Relaxed structures: Pm-3m TiRu(100) on Pa-3 RuSe2(100)

4 cells of TiRu(100) on 1 of RuSe2(100), with [001] along [010]; the film is strained by −2.8% and −2.8% in the plane and +1.2% along its normal. The learned potential PET-MAD placed the film on the substrate, for up to three pairs of terminations. DFT then relaxed up to 6 Å on each side of the interface, with the rest of the substrate held and the rest of the film rigid, and the same atoms of each slab alone.

The interface (32 Ru, 32 Se and 16 Ti atoms), relaxed in r2SCAN+rVV10:
80
Lattice="5.9569 0 0 0 5.9569 0 0 0 48" pbc="T T F"
Se 5.226 0.703 6.724
Se 3.707 3.687 6.722
Ru 5.888 2.888 7.544
Ru 3.046 5.866 7.546
Se 2.259 2.216 8.054
Se 0.719 5.192 8.055
Se 5.238 2.257 9.69
Se 3.7 5.235 9.69
Ru 0.002 0.006 10.384
Ru 2.982 2.984 10.384
Se 2.253 0.734 11.102
Se 0.727 3.71 11.1
Se 5.243 0.714 12.655
Se 3.692 3.692 12.655
Ru 2.978 0 13.369
Ru 0 2.978 13.369
Se 2.264 2.264 14.083
Se 0.714 5.243 14.083
Se 5.243 2.264 15.633
Se 3.692 5.243 15.633
Ru 0 0 16.347
Ru 2.978 2.978 16.347
Se 2.264 0.714 17.061
Se 0.714 3.692 17.061
Se 5.243 0.714 18.612
Se 3.692 3.692 18.612
Ru 2.978 0 19.326
Ru 0 2.978 19.326
Se 2.264 2.264 20.039
Se 0.714 5.243 20.039
Se 5.243 2.264 21.59
Se 3.692 5.243 21.59
Ru 0 0 22.304
Ru 2.978 2.978 22.304
Se 2.264 0.714 23.018
Se 0.714 3.692 23.018
Se 5.234 0.721 24.551
Se 3.69 3.696 24.561
Ru 2.959 0.007 25.266
Ru 0.003 2.984 25.266
Se 2.255 2.254 25.984
Se 0.711 5.255 25.958
Se 5.184 2.22 27.521
Se 3.722 5.232 27.551
Ru 5.871 0.049 28.263
Ru 3.115 3.043 28.311
Se 0.936 3.914 28.901
Se 1.871 1.01 29.308
Ti 3.546 5.356 30.152
Ti 5.675 2.24 30.302
Ti 3 2.637 30.844
Ti 0.248 5.333 30.822
Ru 1.597 0.984 32.249
Ru 4.555 0.979 32.219
Ru 1.639 3.973 32.34
Ru 4.609 3.963 32.255
Ti 0.108 2.438 33.75
Ti 3.095 2.48 33.837
Ti 0.131 5.43 33.832
Ti 3.123 5.464 33.767
Ru 1.613 0.976 35.341
Ru 4.592 0.975 35.353
Ru 1.609 3.953 35.364
Ru 4.59 3.954 35.352
Ti 0.122 2.465 36.92
Ti 3.1 2.465 36.92
Ti 0.122 5.444 36.92
Ti 3.1 5.444 36.92
Ru 1.611 0.975 38.408
Ru 4.59 0.975 38.408
Ru 1.611 3.953 38.408
Ru 4.59 3.953 38.408
Ti 0.121 2.463 40.052
Ti 3.1 2.463 40.052
Ti 0.121 5.441 40.052
Ti 3.1 5.441 40.052
Ru 1.61 0.974 41.338
Ru 4.588 0.974 41.338
Ru 1.61 3.952 41.338
Ru 4.588 3.952 41.338

The strained slab of Pm-3m TiRu(100) alone (16 Ru and 16 Ti atoms), relaxed in r2SCAN+rVV10:
32
Lattice="5.9569 0 0 0 5.9569 0 0 0 24" pbc="T T F"
Ti 0.112 2.45 6.701
Ti 3.091 2.45 6.701
Ti 0.112 5.429 6.701
Ti 3.091 5.429 6.701
Ru 1.601 0.961 8.143
Ru 4.58 0.961 8.143
Ru 1.601 3.94 8.143
Ru 4.58 3.94 8.143
Ti 0.112 2.451 9.77
Ti 3.09 2.451 9.77
Ti 0.112 5.429 9.77
Ti 3.09 5.429 9.77
Ru 1.601 0.961 11.284
Ru 4.58 0.961 11.284
Ru 1.601 3.94 11.284
Ru 4.58 3.94 11.284
Ti 0.112 2.451 12.873
Ti 3.09 2.451 12.873
Ti 0.112 5.429 12.873
Ti 3.09 5.429 12.873
Ru 1.601 0.961 14.361
Ru 4.58 0.961 14.361
Ru 1.601 3.939 14.361
Ru 4.58 3.939 14.361
Ti 0.111 2.448 16.005
Ti 3.09 2.448 16.005
Ti 0.111 5.427 16.005
Ti 3.09 5.427 16.005
Ru 1.6 0.959 17.291
Ru 4.578 0.959 17.291
Ru 1.6 3.938 17.291
Ru 4.578 3.938 17.291

The interface (32 Ru, 32 Se and 16 Ti atoms), relaxed in r2SCAN+rVV10:
80
Lattice="5.9569 0 0 0 5.9569 0 0 0 48" pbc="T T F"
Se 5.226 0.703 6.655
Se 3.707 3.687 6.653
Ru 5.888 2.888 7.475
Ru 3.046 5.866 7.477
Se 2.259 2.216 7.985
Se 0.719 5.192 7.986
Se 5.238 2.257 9.621
Se 3.7 5.235 9.621
Ru 0.002 0.006 10.315
Ru 2.982 2.984 10.315
Se 2.253 0.734 11.033
Se 0.727 3.71 11.032
Se 5.243 0.714 12.586
Se 3.692 3.692 12.586
Ru 2.978 0 13.3
Ru 0 2.978 13.3
Se 2.264 2.264 14.014
Se 0.714 5.243 14.014
Se 5.243 2.264 15.564
Se 3.692 5.243 15.564
Ru 0 0 16.278
Ru 2.978 2.978 16.278
Se 2.264 0.714 16.992
Se 0.714 3.692 16.992
Se 5.243 0.714 18.543
Se 3.692 3.692 18.543
Ru 2.978 0 19.257
Ru 0 2.978 19.257
Se 2.264 2.264 19.971
Se 0.714 5.243 19.971
Se 5.243 2.264 21.521
Se 3.692 5.243 21.521
Ru 0 0 22.235
Ru 2.978 2.978 22.235
Se 2.264 0.714 22.949
Se 0.714 3.692 22.949
Se 5.207 0.709 24.485
Se 3.669 3.689 24.487
Ru 5.92 2.962 25.205
Ru 2.936 5.95 25.229
Se 2.224 2.245 25.92
Se 0.661 5.234 25.941
Se 5.13 2.211 27.437
Se 3.658 5.171 27.475
Ru 2.944 2.982 28.156
Ru 5.817 5.937 28.192
Se 0.718 3.662 28.797
Se 2.043 0.794 29.007
Ru 0.302 1.871 30.63
Ru 3.236 5.003 30.575
Ru 3.299 2.048 30.722
Ru 0.286 5.021 30.745
Ti 1.78 0.508 32.109
Ti 4.719 0.518 32.107
Ti 1.838 3.486 32.069
Ti 4.804 3.505 32.089
Ru 0.297 2.007 33.703
Ru 3.281 1.999 33.716
Ru 0.301 4.98 33.716
Ru 3.279 4.981 33.698
Ti 1.78 0.513 35.218
Ti 4.761 0.513 35.222
Ti 1.779 3.49 35.212
Ti 4.761 3.49 35.217
Ru 0.29 2.002 36.792
Ru 3.269 2.002 36.792
Ru 0.29 4.981 36.792
Ru 3.269 4.981 36.792
Ti 1.78 0.514 38.331
Ti 4.758 0.514 38.331
Ti 1.78 3.493 38.331
Ti 4.758 3.493 38.331
Ru 0.29 2 39.914
Ru 3.268 2 39.914
Ru 0.29 4.978 39.914
Ru 3.268 4.978 39.914
Ti 1.779 0.516 41.402
Ti 4.757 0.516 41.402
Ti 1.779 3.495 41.402
Ti 4.757 3.495 41.402

The strained slab of Pm-3m TiRu(100) alone (16 Ru and 16 Ti atoms), relaxed in r2SCAN+rVV10:
32
Lattice="5.9569 0 0 0 5.9569 0 0 0 24" pbc="T T F"
Ru 0.028 1.957 6.66
Ru 3.006 1.957 6.66
Ru 0.028 4.936 6.66
Ru 3.006 4.936 6.66
Ti 1.517 0.468 7.977
Ti 4.495 0.468 7.977
Ti 1.517 3.446 7.977
Ti 4.495 3.446 7.977
Ru 0.028 1.957 9.616
Ru 3.006 1.957 9.616
Ru 0.028 4.936 9.616
Ru 3.006 4.936 9.616
Ti 1.517 0.468 11.107
Ti 4.495 0.468 11.107
Ti 1.517 3.447 11.107
Ti 4.495 3.447 11.107
Ru 0.028 1.957 12.687
Ru 3.006 1.957 12.687
Ru 0.028 4.936 12.687
Ru 3.006 4.936 12.687
Ti 1.517 0.469 14.226
Ti 4.496 0.469 14.226
Ti 1.517 3.448 14.226
Ti 4.496 3.448 14.226
Ru 0.027 1.955 15.808
Ru 3.006 1.955 15.808
Ru 0.027 4.934 15.808
Ru 3.006 4.934 15.808
Ti 1.516 0.471 17.296
Ti 4.495 0.471 17.296
Ti 1.516 3.45 17.296
Ti 4.495 3.45 17.296
